Crystal record: FeCu3F7 (Cmmm)

This crystal was built from FeAg3F7 (Cmmm; itself a constructed crystal) by replacing Ag by Cu.

Method
The geometry is from r2SCAN (VASP, 520 eV cutoff) under symmetry constraints. Single-point runs followed with TPSS (VASP). Values from PBEsol (GPAW) and the machine-learned potential PET-OMat-S follow a separate relaxation.

Computing times, on virtual CPUs of a shared Intel Xeon server
Method | k-points | One run
r2SCAN (VASP) | 5×5×8 | not given
PBEsol (GPAW) | 5×5×8 | 3 min on 8 CPUs
TPSS (VASP) | 5×5×8 | not given
PET-OMat-S | n/a | under 1 s on 1 CPU
One run is the wall time to compute the 11-atom cell from scratch, at fixed geometry with those k-points, plus any analysis of its bands, orbitals and charges, which differs between methods.

A machine-learned potential finds that this structure, once disturbed, distorts and gains at least 41 meV per atom. r2SCAN often misses the gap of magnetic compounds like this one. Optical values are for the mean permittivity over polarisations, from direct transitions, broadened by 0.1 eV or more, and lack excitons, local fields and phonons. They have a k-mesh of their own (8×8×12), which can leave them a few per cent off. In tests on transparent crystals, the index at 589 nm was typically 11% too high in PBEsol and 6% too high in r2SCAN. Where d or f shells are partly filled, semilocal DFT can put their empty levels several eV too low, or make an insulator a metal, and the spectrum is then far off. In tests on known crystals, the index and extinction at 193 nm were typically 0.1 off, and at times 0.6. The spins were started parallel, and another order may lie lower.

Structure
Orthorhombic, Cmmm (No. 65), with a = 6.615 Å, b = 10.173 Å, c = 3.849 Å
F 2c (0, 1/2, 1/2), 4j (0, 0.1547, 1/2), 8p (0.276, 0.1262, 0)
Fe 2b (0, 1/2, 0)
Cu 2a (0, 0, 0), 4f (1/4, 1/4, 1/2)

Properties
Property | r2SCAN | PBEsol | PET-OMat-S | TPSS
Formation energy (eV/atom) | −1.824 | −1.444 | n/a | n/a
Spin moment per atom (μB) | 0.55 | 0.55 | n/a | 0.55
Volume per atom (Å³) | 11.77 | 11.82 | 12.57 | n/a
Reflectance at 589 nm (%) | 4.6 | 4.1 | n/a | n/a
Refractive index at 589 nm | 1.43 | 1.44 | n/a | n/a
Extinction coefficient at 193 nm | 0.42 | 0.53 | n/a | n/a

It has no band gap in r2SCAN, and the states at the Fermi level are mainly Cu d. PBEsol+DMFT in the program w2dynamics has no result, as it moved more charge than its fixed density allows.

Stability
At 0 K, PET-OMat-S finds it unstable, with imaginary vibration at the zone centre (down to 99i cm⁻¹).